Relaxed structures from a DFT study of a regular In-O bond near the interface of amorphous Al2O3 on amorphous In3GaZn2O8

They can include metastable forms and reference structures, such as a clean host or a free molecule. Learned potentials proposed many of the starting structures, and made any amorphous part.

A reaction's end (Al52Ga10H2In30O158Zn20), relaxed in r2SCAN:
272
Lattice="11 0 0 0 11 0 0 0 26.1985" pbc="T T T"
O 0.277 10.056 0.186
In 8.213 3.579 0.288
O 7.626 9.574 0.263
O 5.517 7.138 0.546
Zn 3.528 0.299 0.727
In 2.55 3.736 0.665
Ga 5.699 5.287 1.038
Zn 7.779 0.533 1.053
O 5.953 3.218 1.141
O 9.266 5.097 1.085
In 3.481 7.527 1.112
O 1.299 7.71 1.147
In 9.42 9.011 1.077
O 3.828 5.221 1.431
In 0.112 5.989 1.431
O 9.028 2.133 1.625
Zn 10.964 2.341 1.643
O 3.095 9.742 1.783
O 3.288 2.02 1.91
H 5.388 9.205 1.939
Zn 1.217 9.719 1.96
H 5.816 10.382 1.983
O 6.235 0.273 2.293
O 0.978 3.892 2.276
O 9.426 7.443 2.43
O 0.822 0.766 2.638
O 8.899 10.508 2.575
Zn 8.429 5.689 2.731
In 5.299 2.152 2.789
O 6.5 5.687 2.766
O 3.882 7.208 3.18
Zn 4.119 5.194 3.427
Ga 2.37 1.47 3.468
Zn 8.818 2.723 3.485
In 4.277 9.336 3.544
Ga 10.314 0.038 3.647
O 0.553 6.453 3.617
O 0.214 9.384 3.667
O 7.115 1.98 3.948
O 9.414 4.467 4.022
Ga 10.193 7.68 4.136
O 3.793 0.423 4.162
O 4.716 3.553 4.234
In 7.308 10.691 4.246
In 0.638 4.36 4.324
Zn 2.278 7.079 4.321
O 6.123 8.995 4.484
O 9.975 1.543 4.598
In 6.431 6.91 4.611
O 2.617 5.242 4.833
O 1.806 2.494 4.895
O 8.549 7.136 5.043
O 2.943 8.71 5.205
Zn 1.17 9.437 5.4
O 8.979 10.173 5.544
In 6.338 2.907 5.649
O 6.875 5.009 5.702
O 10.874 8.034 5.915
Zn 4.425 0.472 6.003
O 6.494 0.542 6.06
In 8.975 4.978 6.085
In 3.179 3.848 6.174
O 0.11 4.802 6.31
O 5.102 6.863 6.255
In 9.153 1.073 6.502
Zn 1.224 1.549 6.554
O 4.551 2.337 6.617
O 8.149 2.978 6.79
In 8.93 8.399 6.874
O 1.222 10.621 6.869
Zn 0.422 6.517 7.089
In 3.912 8.26 7.106
Zn 5.869 5.468 7.337
O 10.652 1.955 7.526
O 4.351 10.294 7.573
O 2.147 2.83 7.737
O 9.397 6.406 7.678
O 1.814 7.736 7.87
O 7.194 8.718 7.975
In 6.465 10.746 8.047
O 4.195 4.68 8.086
Ga 0.957 9.444 8.229
O 8.392 0.542 8.413
In 4.013 2.523 8.706
O 10.199 9.128 8.783
O 5.966 1.703 8.945
In 7.787 2.774 8.886
O 6.844 4.825 8.937
In 0.399 3.013 9.106
O 4.395 8.024 9.223
Zn 8.664 5.585 9.273
O 9.463 3.837 9.725
Zn 2.301 7.485 9.814
In 6.58 8.135 9.905
O 1.832 9.629 9.851
In 3.972 10.087 9.867
O 3.272 1.044 9.979
In 4.829 5.191 10.062
In 9.288 0.08 10.21
O 6.097 10.177 10.191
Ga 10.171 8.042 10.344
O 10.882 1.338 10.394
O 1.841 3.75 10.399
O 8.518 7.191 10.42
O 0.543 6.894 10.618
Zn 1.523 0.429 10.668
O 4.629 3.237 10.733
Zn 5.961 1.64 10.946
O 7.964 1.667 10.9
O 3.218 6.306 11.06
O 6.024 6.486 11.162
O 9.868 9.506 11.521
Ga 2.998 2.776 11.585
In 9.244 2.95 11.879
In 1.429 5.32 11.862
O 3.743 9.528 12.004
Zn 7.879 6.386 12.158
O 2.115 1.308 12.321
In 4.5 7.47 12.309
O 10.853 4.006 12.447
O 7.959 4.529 12.607
O 5.31 1.224 12.696
O 6.255 8.568 12.687
Zn 5.521 10.341 12.799
O 2.904 4.104 12.861
O 10.02 1.387 13.298
Ga 9.923 8.963 13.306
O 8.706 7.563 13.504
Ga 0.841 1.444 13.603
In 2.462 9.467 13.64
O 0.625 8.382 13.728
O 0.907 5.671 14.033
O 3.398 7.53 14.006
Ga 5.891 2.047 14.21
O 5.676 3.894 14.242
Al 10.961 4.227 14.177
Al 7.519 4.214 14.289
Zn 3.842 4.487 14.391
O 7.703 2.412 14.463
In 7.135 8.516 14.589
O 1.32 10.952 14.568
O 0.93 2.877 14.747
O 6.345 10.465 14.675
O 9.399 9.922 14.824
Al 0.746 7.102 14.956
O 9.44 4.493 15.053
In 9.144 1.077 15.218
O 7.27 5.709 15.351
O 3.069 9.398 15.713
O 5.238 1.582 15.933
O 4.039 5.782 15.908
O 10.202 7.263 15.864
Al 3.636 7.649 15.857
O 5.612 7.695 15.94
Al 8.959 5.983 15.957
O 1.917 6.91 16.228
Al 6.135 0.072 16.295
O 2.999 3.543 16.287
Al 9.758 8.967 16.32
Al 1.823 10.534 16.266
Al 5.758 5.868 16.394
Al 1.221 2.655 16.514
O 8.071 8.468 16.628
O 10.38 2.072 16.698
Al 2.361 5.212 16.697
O 7.82 0.403 16.794
O 2.052 1.153 16.876
O 0.281 9.736 16.93
Al 4.527 2.881 16.958
O 0.632 4.341 17.02
O 5.721 4.196 17.222
Al 9.761 3.604 17.376
O 5.483 9.86 17.396
O 8.87 5.186 17.539
Al 6.522 8.292 17.493
O 8.022 2.905 17.817
O 3.846 7.768 17.872
O 6.598 6.431 17.966
Al 7.246 4.475 18.12
O 2.579 10.272 18.213
Al 7.894 1.251 18.342
Al 4.075 9.422 18.355
O 4.182 2.05 18.453
O 2.529 5.327 18.453
Al 2.518 1.151 18.714
Al 0.819 9.648 18.669
O 1.412 2.607 18.788
Al 2.689 6.988 18.956
Al 1.082 4.404 19.084
O 6.444 0.641 19.166
O 10.179 3.525 19.171
O 1.305 8.028 19.158
O 6.803 8.583 19.248
O 10.126 9.127 19.259
O 9.305 0.912 19.362
O 0.011 5.79 19.436
O 0.776 0.247 19.539
Al 10.862 1.884 19.522
Al 7.183 6.848 19.694
O 7.472 4.782 19.872
Al 9.406 5.074 19.946
Al 10.637 7.473 19.903
Al 5.042 1.587 19.966
O 8.895 6.849 20.036
O 4.505 9.404 20.146
Al 6.345 10.037 20.293
Al 9.437 10.379 20.255
O 3.319 0.92 20.408
O 3.386 6.828 20.569
O 1.795 4.351 20.905
O 5.89 6.441 20.863
O 5.866 2.895 20.951
O 7.936 10.251 21.077
O 0.41 1.939 21.262
Al 6.089 4.695 21.33
Al 4.788 7.806 21.322
Al 0.924 0.227 21.448
O 5.538 0.419 21.39
O 2.042 9.858 21.535
Al 3.76 10.519 21.495
O 9.81 4.66 21.622
O 0.123 7.467 21.616
Al 2.9 5.534 21.655
O 10.384 10.433 21.716
O 6.127 8.832 21.979
Al 1.331 3.13 22.092
O 4.315 4.602 22.203
Al 6.446 1.754 22.281
Al 1.671 8.188 22.388
Al 0.067 5.792 22.521
O 3.583 8.33 22.597
O 8.113 2.327 22.672
Al 7.514 9.605 22.665
O 7.137 4.909 22.836
O 1.843 6.337 22.818
O 2.719 2.442 23.015
Al 8.773 4.142 22.971
O 0.601 4.074 23.344
O 3.948 10.939 23.305
O 0.968 0.44 23.418
Al 10.418 10.014 23.408
Al 4.099 3.438 23.524
O 8.946 8.924 23.455
O 7.008 0.117 23.585
O 5.542 2.419 23.687
O 9.741 5.928 23.731
Al 2.607 0.88 23.883
O 0.709 8.828 23.858
O 4.957 6.476 23.998
Al 8.416 1.432 24.198
Al 6.507 5.84 24.247
Al 4.122 7.95 24.223
Al 9.186 7.411 24.41
Al 5.376 10.841 24.392
O 9.767 0.33 24.537
O 9.299 3.422 24.584
O 5.359 9.136 24.848
O 7.498 7.196 24.882
Al 0.03 3.832 24.971
Al 0.449 0.608 25.339
O 3.967 3.43 25.305
O 2.787 8.084 25.356
O 2.249 0.654 25.552
O 7.412 1.806 25.623
Al 5.601 2.534 25.616
O 6.57 4.684 25.585
Al 0.983 8.397 25.615
O 5.032 0.814 25.808
O 10.243 7.716 25.783
O 0.327 2.308 25.889
Al 6.525 8.319 25.919
O 0.994 4.919 25.979

A reaction's end (Al52Ga10H2In30O158Zn20), relaxed in r2SCAN:
272
Lattice="11 0 0 0 11 0 0 0 26.1985" pbc="T T T"
In 8.332 3.667 0.198
O 7.378 9.444 0.387
In 2.595 3.56 0.514
O 5.485 7.087 0.584
Zn 3.441 0.371 0.67
Ga 5.675 5.207 1.042
O 9.357 5.276 0.981
Zn 7.929 0.71 1.095
O 5.947 3.193 1.104
In 3.429 7.411 1.07
O 1.281 7.749 1.127
In 9.181 8.908 1.159
O 3.786 5.139 1.414
In 0.283 5.897 1.45
O 9.659 10.867 1.498
Zn 10.917 2.366 1.576
H 5.95 10.578 1.585
O 8.95 2.401 1.737
O 3.303 9.722 1.722
Zn 1.274 9.81 1.84
O 3.335 2.003 1.948
O 6.281 0.26 2.187
O 0.972 3.889 2.283
O 0.895 0.823 2.577
O 9.127 7.511 2.617
Zn 8.443 5.636 2.667
In 5.33 2.148 2.757
O 6.5 5.606 2.751
O 3.76 7.219 3.155
Ga 10.22 0.057 3.281
Zn 3.994 5.135 3.394
H 8.566 10.181 3.375
Ga 2.352 1.53 3.494
Zn 8.724 2.7 3.632
O 0.438 6.465 3.596
O 0.133 9.424 3.585
In 4.053 9.329 3.663
O 7.023 1.88 4.009
O 9.353 4.46 4.051
O 4.654 3.516 4.213
Ga 10.071 7.691 4.195
O 5.988 8.91 4.178
O 3.634 0.368 4.252
In 0.562 4.353 4.321
Zn 2.156 7.078 4.332
O 9.865 1.342 4.527
In 7.211 10.587 4.454
In 6.396 6.859 4.566
O 2.555 5.252 4.823
O 1.74 2.525 4.922
O 8.45 7.104 5.188
O 2.787 8.674 5.282
Zn 1.01 9.512 5.35
In 6.239 2.871 5.673
O 6.788 4.963 5.718
O 10.807 8.042 5.916
O 8.714 10.082 5.953
Zn 4.25 0.47 6.094
O 6.255 0.456 6.096
In 8.9 4.971 6.111
In 3.094 3.886 6.207
O 0.056 4.823 6.298
O 5.123 6.95 6.275
In 9.193 1.003 6.539
Zn 1.203 1.554 6.577
O 4.445 2.356 6.631
O 8.092 2.903 6.753
O 1.101 10.629 6.878
In 8.844 8.318 7.047
Zn 0.375 6.523 7.089
In 3.835 8.227 7.178
Zn 5.821 5.499 7.343
O 10.613 2.05 7.484
O 4.244 10.268 7.649
O 2.095 2.846 7.769
O 9.377 6.353 7.75
O 1.754 7.718 7.909
O 4.137 4.727 8.089
In 6.427 10.719 8.08
O 7.112 8.693 8.179
Ga 0.899 9.428 8.233
O 8.346 0.574 8.47
In 3.968 2.553 8.725
O 10.158 9.088 8.827
O 5.913 1.703 8.919
In 7.75 2.748 8.871
O 6.795 4.807 8.936
In 0.35 3.023 9.124
Zn 8.587 5.572 9.336
O 4.314 8.031 9.316
O 9.407 3.82 9.743
Zn 2.278 7.484 9.862
O 1.764 9.651 9.857
In 3.895 10.113 9.887
O 3.207 1.088 10.023
In 4.819 5.191 10.076
In 6.538 8.206 10.122
In 9.22 0.073 10.261
O 6.005 10.271 10.27
O 10.813 1.346 10.392
O 1.81 3.714 10.42
Ga 10.155 8.02 10.39
O 8.499 7.176 10.485
Zn 1.442 0.428 10.681
O 4.611 3.236 10.731
O 0.538 6.893 10.678
Zn 5.924 1.603 10.93
O 7.911 1.656 10.943
O 3.197 6.268 11.096
O 5.999 6.449 11.23
O 9.837 9.502 11.549
Ga 2.986 2.707 11.578
In 9.223 2.937 11.879
In 1.428 5.278 11.879
O 3.699 9.521 12.022
Zn 7.884 6.339 12.193
O 2.069 1.256 12.341
In 4.457 7.461 12.325
O 10.819 4.017 12.46
O 7.935 4.495 12.618
O 6.245 8.6 12.607
O 5.238 1.249 12.701
Zn 5.477 10.365 12.766
O 2.875 4.024 12.875
O 9.994 1.386 13.306
Ga 9.91 8.957 13.326
O 8.681 7.559 13.523
Ga 0.811 1.433 13.625
O 0.61 8.364 13.733
In 2.427 9.484 13.652
O 3.373 7.542 14.02
O 0.931 5.641 14.075
Ga 5.864 2.058 14.2
Al 10.945 4.218 14.187
O 5.664 3.902 14.26
Al 7.513 4.201 14.305
Zn 3.825 4.468 14.378
O 7.677 2.4 14.483
In 7.109 8.524 14.556
O 1.264 10.938 14.597
O 6.325 10.461 14.651
O 0.898 2.864 14.768
O 9.39 9.926 14.83
O 9.42 4.497 15.039
Al 0.745 7.091 14.964
In 9.135 1.083 15.229
O 7.259 5.704 15.351
O 3.05 9.409 15.719
O 5.226 1.581 15.928
O 4.029 5.78 15.893
Al 8.948 5.985 15.95
O 10.198 7.259 15.866
Al 3.627 7.659 15.856
O 5.605 7.696 15.912
O 1.911 6.919 16.245
Al 6.132 0.077 16.273
O 2.986 3.535 16.287
Al 9.749 8.964 16.316
Al 1.797 10.53 16.283
Al 5.748 5.863 16.381
Al 1.206 2.649 16.534
O 8.062 8.464 16.608
O 10.364 2.071 16.726
Al 2.356 5.209 16.674
O 7.811 0.401 16.797
O 2.039 1.147 16.888
Al 4.518 2.878 16.956
O 0.618 4.339 17.04
O 0.257 9.738 16.959
O 5.713 4.195 17.23
Al 9.755 3.601 17.413
O 5.48 9.869 17.374
O 8.864 5.181 17.529
Al 6.514 8.3 17.466
O 8.018 2.898 17.835
O 3.858 7.788 17.841
O 6.597 6.438 17.95
Al 7.248 4.474 18.111
O 2.571 10.272 18.227
Al 4.079 9.441 18.341
Al 7.902 1.24 18.351
O 4.176 2.037 18.448
O 2.535 5.333 18.426
Al 2.508 1.144 18.726
Al 0.815 9.661 18.698
O 1.407 2.61 18.782
Al 2.685 7.002 18.897
Al 1.091 4.413 19.066
O 1.301 8.026 19.135
O 6.452 0.627 19.179
O 10.169 3.53 19.216
O 6.823 8.602 19.216
O 10.145 9.146 19.322
O 9.309 0.926 19.391
O 0.016 5.785 19.45
Al 10.874 1.891 19.548
O 0.782 0.26 19.572
Al 7.207 6.878 19.656
O 7.493 4.777 19.865
Al 10.653 7.476 19.907
Al 5.039 1.568 19.952
Al 9.418 5.091 19.988
O 8.908 6.861 20.027
O 4.523 9.421 20.125
Al 6.371 10.035 20.286
Al 9.481 10.412 20.309
O 3.334 0.915 20.421
O 3.421 6.853 20.49
O 1.842 4.359 20.844
O 5.923 6.459 20.814
O 5.901 2.881 20.904
O 7.96 10.253 21.092
Al 4.808 7.819 21.243
O 0.444 1.97 21.279
Al 6.111 4.71 21.251
O 5.548 0.403 21.411
Al 0.968 0.263 21.525
O 2.056 9.861 21.526
Al 3.769 10.506 21.525
Al 2.955 5.544 21.557
O 0.161 7.45 21.606
O 9.762 4.745 21.712
O 10.418 10.483 21.785
O 6.149 8.81 21.923
Al 1.421 3.153 22.059
O 4.396 4.653 22.095
Al 6.436 1.753 22.228
Al 1.713 8.19 22.345
O 3.638 8.34 22.549
Al 0.166 5.812 22.562
Al 7.535 9.522 22.639
O 8.146 2.155 22.663
Al 8.695 3.906 22.841
O 7.149 4.827 22.775
O 1.956 6.351 22.751
O 2.876 2.555 22.912
O 0.688 4.093 23.292
O 8.964 8.832 23.395
Al 10.415 9.912 23.433
O 3.949 10.964 23.351
O 1.133 0.568 23.452
Al 4.231 3.547 23.471
O 5.622 2.438 23.646
O 7.028 10.969 23.651
O 0.771 8.821 23.791
Al 2.742 1.1 23.906
O 10.228 6.067 24.025
O 5.033 6.408 23.992
Al 8.355 1.172 24.186
Al 6.586 5.763 24.209
Al 4.119 7.844 24.165
Al 5.375 10.746 24.417
O 9.828 0.252 24.506
O 9.255 3.688 24.487
Al 9.291 7.422 24.477
O 7.576 7.118 24.849
O 5.334 9.034 24.799
Al 10.971 4.089 24.882
O 4.125 3.538 25.235
Al 0.523 0.778 25.259
O 2.804 7.958 25.307
O 2.337 1.38 25.585
O 7.501 1.81 25.6
Al 5.675 2.529 25.58
O 6.631 4.67 25.59
Al 1.062 8.511 25.57
O 5.051 0.803 25.774
O 0.04 2.426 25.812
O 10.232 8.097 25.787
Al 6.482 8.175 25.849
O 1.13 4.898 25.965
O 0.946 10.229 26.121

A reaction's end (Al52Ga10H2In30O158Zn20), relaxed in r2SCAN:
272
Lattice="11 0 0 0 11 0 0 0 26.1985" pbc="T T T"
O 0.298 10.09 0.171
In 8.164 3.598 0.277
O 7.603 9.594 0.262
Zn 3.493 0.343 0.744
In 2.521 3.752 0.687
O 5.542 7.282 0.656
Ga 5.706 5.372 1.027
Zn 7.753 0.546 1.061
O 5.912 3.217 1.081
O 9.31 5.059 1.063
In 3.466 7.54 1.13
In 9.413 9.052 1.103
O 1.315 7.809 1.158
O 3.84 5.247 1.427
In 0.074 6.102 1.37
O 8.939 2.144 1.609
Zn 10.868 2.341 1.603
H 5.635 10.574 1.67
O 3.337 9.726 1.834
O 3.279 1.916 2.039
Zn 1.329 9.792 1.966
O 6.093 0.25 2.185
O 1.028 3.767 2.265
O 9.432 7.436 2.409
O 0.651 0.732 2.531
O 8.813 10.511 2.57
O 6.531 5.615 2.724
Zn 8.474 5.644 2.718
In 5.298 2.222 2.752
O 3.837 7.257 3.192
Zn 4.111 5.208 3.438
Ga 2.107 1.452 3.464
Zn 8.795 2.649 3.509
O 0.546 6.414 3.551
O 0.232 9.343 3.601
Ga 10.214 10.928 3.719
In 4.154 9.347 3.804
O 7.056 1.889 3.892
O 9.41 4.404 3.994
O 6.19 8.832 3.978
Ga 10.232 7.689 4.13
O 4.711 3.539 4.261
In 0.621 4.353 4.284
Zn 2.223 7.031 4.349
In 7.216 10.622 4.255
O 2.678 10.997 4.47
O 9.962 1.5 4.61
In 6.5 6.849 4.559
H 5.052 10.951 4.617
O 2.635 5.214 4.816
O 1.722 2.552 4.894
O 8.606 7.083 5.033
Zn 1.289 9.591 5.323
O 2.929 8.507 5.377
O 9.051 10.086 5.394
O 6.874 4.929 5.612
In 6.346 2.779 5.676
O 10.958 8.052 5.891
Zn 4.023 0.328 5.973
In 3.191 3.757 6.112
In 8.981 4.94 6.071
O 6.921 0.601 6.167
O 0.113 4.814 6.266
O 5.298 6.937 6.287
In 9.083 1.014 6.506
Zn 1.152 1.534 6.53
O 4.505 2.13 6.537
O 8.146 3.019 6.816
In 8.999 8.37 6.856
O 1.229 10.613 6.942
Zn 0.443 6.506 7.061
In 3.928 8.125 7.196
Zn 5.945 5.415 7.276
O 10.589 1.989 7.485
O 4.395 10.213 7.552
O 2.143 2.788 7.717
O 9.406 6.375 7.668
O 1.822 7.653 7.942
O 4.253 4.6 7.977
O 7.265 8.742 7.953
In 6.482 10.749 8.054
Ga 0.969 9.378 8.227
O 8.428 0.53 8.499
In 4.014 2.464 8.656
O 10.222 9.049 8.776
O 5.978 1.704 8.934
In 7.82 2.754 8.895
O 6.85 4.822 8.932
In 0.387 2.972 9.091
Zn 8.679 5.566 9.265
O 4.459 7.941 9.251
O 9.47 3.827 9.766
O 3.296 0.993 9.949
Zn 2.231 7.458 9.886
In 6.614 8.1 9.857
O 1.855 9.572 9.86
In 3.99 10.034 9.854
In 4.826 5.195 9.988
O 6.105 10.137 10.188
In 9.27 0.097 10.306
O 10.91 1.302 10.384
O 1.793 3.745 10.403
O 8.512 7.164 10.428
Ga 10.154 8.026 10.354
Zn 1.549 0.393 10.645
O 4.593 3.242 10.683
O 0.506 6.88 10.716
Zn 5.934 1.676 10.936
O 7.941 1.695 10.949
O 3.208 6.27 11.052
O 6.023 6.456 11.152
O 9.856 9.486 11.542
Ga 2.977 2.785 11.559
In 9.223 2.98 11.916
In 1.408 5.297 11.898
O 3.758 9.498 11.993
Zn 7.849 6.397 12.174
O 2.122 1.304 12.297
In 4.508 7.436 12.292
O 10.832 4.01 12.522
O 5.315 1.204 12.683
O 7.972 4.554 12.682
O 6.261 8.536 12.701
Zn 5.54 10.317 12.757
O 2.896 4.086 12.862
O 10.023 1.37 13.29
Ga 9.929 8.938 13.324
O 8.71 7.544 13.534
Ga 0.85 1.437 13.584
In 2.472 9.443 13.626
O 0.631 8.36 13.748
O 3.409 7.517 13.997
O 0.929 5.644 14.099
Ga 5.897 2.004 14.206
O 5.658 3.855 14.258
Al 7.473 4.194 14.327
Al 10.968 4.211 14.253
Zn 3.827 4.454 14.399
O 7.708 2.4 14.472
O 1.331 10.936 14.541
In 7.139 8.524 14.594
O 6.353 10.475 14.665
O 0.935 2.841 14.765
O 9.398 9.91 14.833
Al 0.75 7.095 14.986
In 9.165 1.07 15.22
O 9.478 4.445 15.212
O 7.273 5.676 15.392
O 3.082 9.394 15.704
Al 3.644 7.646 15.846
O 5.245 1.572 15.938
O 4.039 5.776 15.9
O 10.208 7.258 15.893
O 5.617 7.688 15.939
Al 8.949 5.998 16.012
Al 1.829 10.528 16.24
Al 6.146 0.067 16.293
O 3.006 3.538 16.283
O 1.93 6.924 16.25
Al 9.759 8.964 16.332
Al 5.747 5.865 16.412
Al 1.23 2.643 16.538
O 8.073 8.443 16.636
O 10.389 2.058 16.721
Al 2.366 5.212 16.689
O 7.831 0.395 16.794
O 2.069 1.138 16.862
O 0.289 9.737 16.917
Al 4.531 2.875 16.953
O 0.646 4.349 17.005
O 5.709 4.196 17.241
Al 9.757 3.635 17.306
O 5.491 9.859 17.394
Al 6.518 8.286 17.497
O 8.866 5.219 17.608
O 8.02 2.92 17.785
O 3.859 7.767 17.871
O 6.581 6.434 17.981
Al 7.237 4.477 18.134
O 2.585 10.268 18.215
Al 7.897 1.268 18.328
Al 4.079 9.422 18.346
O 4.178 2.046 18.447
O 2.532 5.326 18.446
Al 2.519 1.145 18.7
O 1.416 2.61 18.748
Al 0.823 9.653 18.655
Al 2.682 6.992 18.937
O 10.186 3.539 19.136
Al 1.073 4.409 19.063
O 1.302 8.037 19.15
O 6.446 0.661 19.161
O 10.123 9.139 19.242
O 6.798 8.589 19.251
O 9.3 0.927 19.354
O 0.018 5.804 19.43
O 0.775 0.256 19.516
Al 10.857 1.897 19.485
Al 7.178 6.856 19.701
O 7.454 4.782 19.886
Al 9.405 5.084 19.906
Al 10.632 7.485 19.893
Al 5.034 1.599 19.96
O 8.891 6.858 20.027
O 4.503 9.416 20.142
Al 9.437 10.393 20.242
Al 6.346 10.053 20.283
O 3.302 0.934 20.405
O 3.382 6.839 20.551
O 1.791 4.356 20.892
O 5.885 6.456 20.875
O 5.839 2.907 20.957
O 7.936 10.262 21.066
O 0.411 1.952 21.235
Al 6.078 4.705 21.327
Al 4.779 7.827 21.3
Al 0.93 0.241 21.417
O 5.525 0.43 21.38
O 2.04 9.865 21.53
Al 3.752 10.536 21.481
O 9.793 4.682 21.604
Al 2.889 5.547 21.636
O 0.112 7.485 21.607
O 10.389 10.453 21.7
O 6.124 8.846 21.978
Al 1.315 3.144 22.084
O 4.306 4.637 22.22
Al 6.425 1.763 22.283
Al 1.661 8.196 22.379
Al 0.055 5.806 22.504
O 3.581 8.315 22.594
O 8.095 2.342 22.653
Al 7.517 9.622 22.654
O 7.125 4.919 22.838
O 1.832 6.346 22.801
Al 8.758 4.138 22.942
O 2.706 2.46 23.01
O 0.582 4.09 23.337
O 3.928 10.948 23.291
O 0.961 0.452 23.417
Al 10.428 10.056 23.398
Al 4.073 3.465 23.534
O 8.955 8.961 23.454
O 6.99 0.137 23.563
O 5.516 2.44 23.688
O 9.761 5.954 23.74
Al 2.598 0.9 23.879
O 0.7 8.842 23.85
O 4.94 6.473 24.105
Al 8.414 1.473 24.192
Al 6.516 5.867 24.236
Al 4.108 7.958 24.225
Al 9.211 7.446 24.401
Al 5.363 10.836 24.36
O 9.758 0.364 24.531
O 9.27 3.439 24.567
O 7.511 7.231 24.843
O 5.36 9.14 24.82
Al 0 3.891 24.97
Al 0.436 0.648 25.338
O 3.93 3.413 25.32
O 2.786 8.128 25.364
O 2.241 0.695 25.556
O 7.376 1.822 25.595
Al 5.561 2.49 25.605
O 6.596 4.794 25.629
Al 0.986 8.462 25.614
O 5.004 0.783 25.788
O 10.248 7.742 25.804
O 0.311 2.355 25.863
Al 6.544 8.335 25.871
O 0.983 4.972 25.986
